Relaxed structures from a DFT study of these cases:
- Ni on Rh's site in RhAl (Pm-3m)
- Ni on Al's site in RhAl (Pm-3m)

They can include metastable forms and reference structures, such as a clean host or a free molecule. Learned potentials proposed many of the starting structures, and made any amorphous part.

A periodic cell (Al108NiRh107), relaxed in r2SCAN:
216
Lattice="8.9369 8.9369 8.9369 -8.9369 8.9369 -8.9369 -8.9369 8.9369 8.9369" pbc="T T T"
Al -7.466 7.466 -7.466
Rh -5.961 5.961 -5.961
Rh -8.937 8.937 -5.964
Rh -5.964 8.937 -5.964
Al -4.468 4.468 -4.468
Al -7.449 7.449 -4.47
Al -4.471 7.448 -4.471
Al -10.425 10.425 -4.47
Al -7.449 10.425 -4.47
Al -4.471 10.426 -4.471
Rh -2.976 2.976 -2.976
Rh -5.958 5.958 -2.979
Rh -2.979 5.957 -2.979
Rh -8.937 8.937 -2.974
Rh -5.958 8.937 -2.981
Rh -2.979 8.937 -2.979
Rh -11.916 11.916 -2.979
Rh -8.937 11.916 -2.981
Rh -5.958 11.916 -2.979
Rh -2.979 11.916 -2.979
Al -1.471 1.471 -1.471
Al -4.466 4.466 -1.489
Al -1.488 4.467 -1.488
Al -7.448 7.448 -1.49
Al -4.468 7.447 -1.49
Al -1.489 7.447 -1.489
Al -10.426 10.426 -1.49
Al -7.448 10.426 -1.49
Al -4.468 10.427 -1.49
Al -1.489 10.426 -1.489
Al -13.408 13.408 -1.489
Al -10.427 13.405 -1.49
Al -7.447 13.405 -1.49
Al -4.466 13.408 -1.489
Al -1.488 13.407 -1.488
Ni 0 0 0
Rh -2.973 2.973 0
Rh 0 2.973 0
Rh -5.957 5.957 0
Rh -2.979 5.956 0
Rh 0 5.963 0
Rh -8.937 8.937 0
Rh -5.958 8.937 0
Rh -2.979 8.937 0
Rh 0 8.937 0
Rh -11.916 11.916 0
Rh -8.937 11.916 0
Rh -5.957 11.916 0
Rh -2.979 11.918 0
Rh 0 11.91 0
Rh -14.9 14.9 0
Rh -11.918 14.895 0
Rh -8.937 14.894 0
Rh -5.956 14.895 0
Rh -2.973 14.9 0
Rh 0 14.9 0
Al -1.471 1.471 1.471
Al 1.471 1.471 1.471
Al -4.466 4.466 1.489
Al -1.488 4.467 1.488
Al 1.488 4.467 1.488
Al -7.448 7.448 1.49
Al -4.468 7.447 1.49
Al -1.489 7.447 1.489
Al 1.489 7.447 1.489
Al -10.426 10.426 1.49
Al -7.448 10.426 1.49
Al -4.468 10.427 1.49
Al -1.489 10.426 1.489
Al 1.489 10.426 1.489
Al -13.408 13.408 1.489
Al -10.427 13.405 1.49
Al -7.447 13.405 1.49
Al -4.466 13.408 1.489
Al -1.488 13.407 1.488
Al 1.488 13.407 1.488
Al -13.407 16.386 1.488
Al -10.426 16.384 1.489
Al -7.447 16.384 1.489
Al -4.467 16.386 1.488
Al -1.471 16.403 1.471
Rh -2.976 2.976 2.976
Rh 0 2.973 2.973
Rh 2.976 2.976 2.976
Rh -5.958 5.958 2.979
Rh -2.979 5.957 2.979
Rh 0 5.956 2.979
Rh 2.979 5.957 2.979
Rh -8.937 8.937 2.974
Rh -5.958 8.937 2.981
Rh -2.979 8.937 2.979
Rh 0 8.937 2.979
Rh 2.979 8.937 2.979
Rh -11.916 11.916 2.979
Rh -8.937 11.916 2.981
Rh -5.958 11.916 2.979
Rh -2.979 11.916 2.979
Rh 0 11.918 2.979
Rh 2.979 11.916 2.979
Rh -11.916 14.895 2.979
Rh -8.937 14.894 2.979
Rh -5.957 14.895 2.979
Rh -2.976 14.898 2.976
Rh 0 14.9 2.973
Rh -11.918 17.874 2.979
Rh -8.937 17.874 2.979
Rh -5.956 17.874 2.979
Rh -2.973 17.874 2.973
Al -4.468 4.468 4.468
Al -1.489 4.466 4.466
Al 1.489 4.466 4.466
Al 4.468 4.468 4.468
Al -7.449 7.449 4.47
Al -4.471 7.448 4.471
Al -1.49 7.447 4.468
Al 1.49 7.447 4.468
Al 4.471 7.448 4.471
Al -10.425 10.425 4.47
Al -7.449 10.425 4.47
Al -4.471 10.426 4.471
Al -1.49 10.427 4.468
Al 1.49 10.427 4.468
Al 4.471 10.426 4.471
Al -10.426 13.403 4.471
Al -7.448 13.403 4.471
Al -4.468 13.405 4.468
Al -1.489 13.408 4.466
Al 1.489 13.408 4.466
Al -10.427 16.384 4.468
Al -7.447 16.384 4.468
Al -4.466 16.384 4.466
Al -1.488 16.386 4.467
Al -10.427 19.364 4.468
Al -7.447 19.364 4.468
Al -4.466 19.363 4.466
Rh -5.961 5.961 5.961
Rh -2.979 5.958 5.958
Rh 0 5.957 5.957
Rh 2.979 5.958 5.958
Rh 5.961 5.961 5.961
Rh -8.937 8.937 5.964
Rh -5.964 8.937 5.964
Rh -2.981 8.937 5.958
Rh 0 8.937 5.958
Rh 2.981 8.937 5.958
Rh 5.964 8.937 5.964
Rh -8.937 11.91 5.964
Rh -5.961 11.913 5.961
Rh -2.979 11.916 5.958
Rh 0 11.916 5.957
Rh 2.979 11.916 5.958
Rh -8.937 14.893 5.958
Rh -5.958 14.894 5.958
Rh -2.979 14.895 5.957
Rh 0 14.895 5.956
Rh -8.937 17.874 5.958
Rh -5.957 17.874 5.957
Rh -2.979 17.874 5.956
Rh -8.937 20.854 5.958
Rh -5.958 20.853 5.958
Al -4.47 7.449 7.449
Al -1.49 7.448 7.448
Al 1.49 7.448 7.448
Al 4.47 7.449 7.449
Al -4.47 10.425 7.449
Al -1.49 10.426 7.448
Al 1.49 10.426 7.448
Al 4.47 10.425 7.449
Al -7.449 13.404 7.449
Al -4.471 13.403 7.448
Al -1.49 13.405 7.447
Al 1.49 13.405 7.447
Al -7.448 16.384 7.448
Al -4.468 16.384 7.447
Al -1.489 16.384 7.447
Al -7.448 19.363 7.448
Al -4.468 19.364 7.447
Al -7.449 22.344 7.449
Al -7.466 7.466 7.466
Al 7.466 7.466 7.466
Al -7.466 10.408 7.466
Rh -5.964 8.937 8.937
Rh -2.974 8.937 8.937
Rh 0 8.937 8.937
Rh 2.974 8.937 8.937
Rh 5.964 8.937 8.937
Rh -5.964 11.91 8.937
Rh -2.981 11.916 8.937
Rh 0 11.916 8.937
Rh 2.981 11.916 8.937
Rh -5.958 14.893 8.937
Rh -2.979 14.894 8.937
Rh 0 14.894 8.937
Rh -5.958 17.874 8.937
Rh -2.979 17.874 8.937
Rh -5.958 20.854 8.937
Al -4.47 10.425 10.425
Al -1.49 10.426 10.426
Al 1.49 10.426 10.426
Al 4.47 10.425 10.425
Al -4.471 13.403 10.426
Al -1.49 13.405 10.427
Al 1.49 13.405 10.427
Al -4.468 16.384 10.427
Al -1.489 16.384 10.426
Al -4.468 19.364 10.427
Rh -2.979 11.916 11.916
Rh 0 11.916 11.916
Rh 2.979 11.916 11.916
Rh -2.979 14.895 11.916
Rh 0 14.895 11.918
Rh -2.979 17.874 11.918
Al -1.489 13.408 13.408
Al 1.489 13.408 13.408
Al -1.488 16.386 13.407
Rh 0 14.9 14.9

A periodic cell (Al107NiRh108, net moment 1.1 μB), relaxed in r2SCAN:
216
Lattice="8.9369 8.9369 8.9369 -8.9369 8.9369 -8.9369 -8.9369 8.9369 8.9369" pbc="T T T"
Al -7.447 7.493 -7.447
Rh -5.946 8.925 -5.946
Al -4.469 4.47 -4.469
Al -7.447 7.451 -4.472
Al -4.473 7.452 -4.473
Al -10.423 10.426 -4.472
Al -7.447 10.426 -4.515
Al -4.472 10.426 -4.472
Rh -2.979 2.979 -2.979
Rh -5.958 5.958 -2.979
Rh -2.979 5.958 -2.979
Rh -8.935 8.939 -2.973
Rh -5.96 8.939 -2.973
Rh -2.979 8.937 -2.979
Rh -11.916 11.916 -2.979
Rh -8.935 11.914 -2.973
Rh -5.96 11.914 -2.973
Rh -2.979 11.916 -2.979
Al -1.486 1.489 -1.486
Al -4.467 4.468 -1.489
Al -1.485 4.464 -1.485
Al -7.447 7.448 -1.49
Al -4.469 7.448 -1.491
Al -1.489 7.446 -1.489
Al -10.425 10.426 -1.49
Al -7.447 10.426 -1.492
Al -4.469 10.426 -1.49
Al -1.49 10.426 -1.49
Al -13.406 13.407 -1.489
Al -10.425 13.404 -1.491
Al -7.447 13.404 -1.49
Al -4.469 13.404 -1.491
Al -1.489 13.407 -1.489
Rh -0.012 2.991 -0.012
Rh -5.958 5.958 0
Rh -2.979 5.958 0
Rh 0.002 5.964 0.002
Rh -8.937 8.937 0.002
Rh -5.958 8.937 0.002
Rh -2.979 8.937 0
Rh 0 8.939 0
Rh -11.916 11.916 0
Rh -8.937 11.916 0.002
Rh -5.958 11.916 0.002
Rh -2.979 11.916 0
Rh 0 11.914 0
Rh -11.916 14.895 0
Rh -8.937 14.895 0
Rh -5.958 14.895 0
Rh -2.979 14.895 0
Rh 0.002 14.889 0.002
Al -1.443 1.489 1.489
Ni 1.489 1.489 1.489
Al 1.489 4.422 1.489
Al -4.468 4.467 1.489
Al -1.486 4.465 1.489
Al -7.447 7.447 1.489
Al -4.468 7.447 1.489
Al -1.488 7.447 1.489
Al 1.489 7.445 1.489
Al -10.427 10.426 1.489
Al -7.447 10.426 1.489
Al -4.468 10.426 1.489
Al -1.49 10.426 1.489
Al 1.489 10.426 1.489
Al -13.406 13.406 1.489
Al -10.427 13.406 1.489
Al -7.447 13.406 1.489
Al -4.468 13.406 1.489
Al -1.488 13.406 1.489
Al 1.489 13.408 1.489
Al -13.409 16.388 1.489
Al -10.427 16.385 1.489
Al -7.447 16.384 1.489
Al -4.468 16.385 1.489
Al -1.486 16.388 1.489
Rh -0.012 2.991 2.991
Rh 2.991 2.991 2.991
Rh -5.958 5.958 2.979
Rh -2.979 5.958 2.979
Rh 0.002 5.964 2.977
Rh 2.977 5.964 2.977
Rh -8.937 8.937 2.977
Rh -5.958 8.937 2.977
Rh -2.979 8.937 2.979
Rh 0 8.939 2.979
Rh 2.979 8.939 2.979
Rh -11.916 11.916 2.979
Rh -8.937 11.916 2.977
Rh -5.958 11.916 2.977
Rh -2.979 11.916 2.979
Rh 0 11.914 2.979
Rh 2.979 11.914 2.979
Rh -11.916 14.895 2.979
Rh -8.937 14.895 2.979
Rh -5.958 14.895 2.979
Rh -2.979 14.895 2.979
Rh 0.002 14.889 2.977
Rh 2.977 14.889 2.977
Rh -11.91 17.876 2.977
Rh -8.935 17.874 2.979
Rh -5.96 17.874 2.979
Rh -2.985 17.876 2.977
Rh -0.012 17.862 2.991
Al -4.467 4.468 4.468
Al -1.485 4.464 4.464
Al 1.489 4.465 4.465
Al 4.464 4.464 4.464
Al -7.447 7.448 4.469
Al -4.469 7.448 4.47
Al -1.489 7.446 4.468
Al 1.489 7.447 4.467
Al 4.468 7.446 4.468
Al -10.425 10.426 4.469
Al -7.447 10.426 4.471
Al -4.469 10.426 4.469
Al -1.49 10.426 4.469
Al 1.489 10.426 4.469
Al 4.469 10.426 4.469
Al -10.425 13.404 4.47
Al -7.447 13.404 4.469
Al -4.469 13.404 4.47
Al -1.489 13.407 4.468
Al 1.489 13.406 4.467
Al -10.428 16.385 4.468
Al -7.447 16.384 4.469
Al -4.467 16.385 4.468
Al -1.485 16.389 4.464
Al -10.427 19.363 4.467
Al -7.447 19.363 4.469
Al -4.468 19.363 4.467
Rh -5.958 5.958 5.958
Rh -2.979 5.958 5.958
Rh 0 5.958 5.958
Rh 2.979 5.958 5.958
Rh 5.958 5.958 5.958
Rh -8.935 8.939 5.952
Rh -5.96 8.939 5.952
Rh -2.979 8.937 5.958
Rh 0 8.937 5.958
Rh 2.979 8.937 5.958
Rh 5.958 8.937 5.958
Rh -8.935 11.914 5.952
Rh -5.96 11.914 5.952
Rh -2.979 11.916 5.958
Rh 0 11.916 5.958
Rh 2.979 11.916 5.958
Rh -8.937 14.895 5.958
Rh -5.958 14.895 5.958
Rh -2.979 14.895 5.958
Rh 0 14.895 5.958
Rh -8.937 17.874 5.958
Rh -5.958 17.874 5.958
Rh -2.979 17.874 5.958
Rh -8.937 20.853 5.958
Rh -5.958 20.853 5.958
Al -1.491 7.448 7.448
Al 1.489 7.447 7.447
Al 4.47 7.448 7.448
Al -1.49 10.426 7.448
Al 1.489 10.426 7.447
Al 4.469 10.426 7.448
Al -1.491 13.404 7.448
Al 1.489 13.406 7.447
Al -7.447 16.384 7.448
Al -4.469 16.382 7.448
Al -1.489 16.385 7.446
Al -7.447 19.363 7.447
Al -4.468 19.363 7.447
Al -7.447 22.343 7.448
Al -7.447 7.451 7.451
Al -4.473 7.452 7.452
Al 7.452 7.452 7.452
Al -7.447 10.426 7.493
Al -4.472 10.426 7.451
Al -7.447 13.402 7.451
Al -4.473 13.401 7.452
Rh -5.946 8.925 8.925
Rh -2.973 8.939 8.939
Rh 0.002 8.937 8.937
Rh 2.977 8.937 8.937
Rh 5.952 8.939 8.939
Rh 8.925 8.925 8.925
Rh -5.946 11.928 8.925
Rh -2.973 11.914 8.939
Rh 0.002 11.916 8.937
Rh 2.977 11.916 8.937
Rh 5.952 11.914 8.939
Rh -5.96 14.9 8.939
Rh -2.979 14.895 8.937
Rh 0 14.895 8.937
Rh -5.958 17.875 8.937
Rh -2.979 17.874 8.937
Rh -5.958 20.851 8.937
Rh -5.96 23.826 8.939
Al -4.515 10.426 10.426
Al -1.492 10.426 10.426
Al 1.489 10.426 10.426
Al 4.471 10.426 10.426
Al -4.472 13.402 10.426
Al -1.49 13.404 10.426
Al 1.489 13.406 10.426
Al -4.469 16.384 10.426
Al -1.49 16.384 10.426
Al -4.468 19.363 10.426
Rh -2.973 11.914 11.914
Rh 0.002 11.916 11.916
Rh 2.977 11.916 11.916
Rh 5.952 11.914 11.914
Rh -2.979 14.895 11.916
Rh 0 14.895 11.916
Rh -2.979 17.874 11.916
Al -1.491 13.404 13.404
Al 1.489 13.406 13.406
Al -1.489 16.385 13.407
Rh 0 14.895 14.895
